Relaxed crystal structures

RbCaBr3 (Pm-3m), relaxed in r2SCAN+rVV10:
{"group": "Pm-3m", "cell": {"a": 5.629}, "sites": [["Rb", "1a", 0, 0, 0], ["Ca", "1b", 0.5, 0.5, 0.5], ["Br", "3c", 0, 0.5, 0.5]]}

LiRaBr3 (R-3c), relaxed in r2SCAN+rVV10:
{"group": "R-3c", "cell": {"a": 7.504, "c": 17.6}, "sites": [["Ra", "6a", 0, 0, 0.25], ["Li", "6b", 0, 0, 0], ["Br", "18e", 0.5559, 0, 0.25]]}

LiRaBr3 (I4/mcm), relaxed in r2SCAN+rVV10:
{"group": "I4/mcm", "cell": {"a": 7.309, "c": 10.678}, "sites": [["Ra", "4b", 0, 0.5, 0.25], ["Li", "4c", 0, 0, 0], ["Br", "4a", 0, 0, 0.25], ["Br", "8h", 0.2008, 0.7008, 0]]}

LiBaBr3 (Cmcm), relaxed in r2SCAN:
{"group": "Cmcm", "cell": {"a": 4.429, "b": 13.188, "c": 10.015}, "sites": [["Ba", "4c", 0, 0.2536, 0.25], ["Li", "4a", 0, 0, 0], ["Br", "4c", 0, 0.9363, 0.25], ["Br", "8f", 0, 0.6377, 0.0558]]}

LiCaBr3 (Imm2), relaxed in r2SCAN:
{"group": "Imm2", "cell": {"a": 4.095, "b": 5.724, "c": 12.298}, "sites": [["Ca", "2a", 0, 0, 0], ["Li", "2a", 0, 0, 0.6724], ["Br", "2b", 0, 0.5, 0.0269], ["Br", "2b", 0, 0.5, 0.3351], ["Br", "2b", 0, 0.5, 0.6643]]}

LiSrBr3 (Cmcm), relaxed in r2SCAN:
{"group": "Cmcm", "cell": {"a": 4.209, "b": 13.133, "c": 9.758}, "sites": [["Sr", "4c", 0, 0.2546, 0.25], ["Li", "4a", 0, 0, 0], ["Br", "4c", 0, 0.9258, 0.25], ["Br", "8f", 0, 0.6406, 0.0604]]}
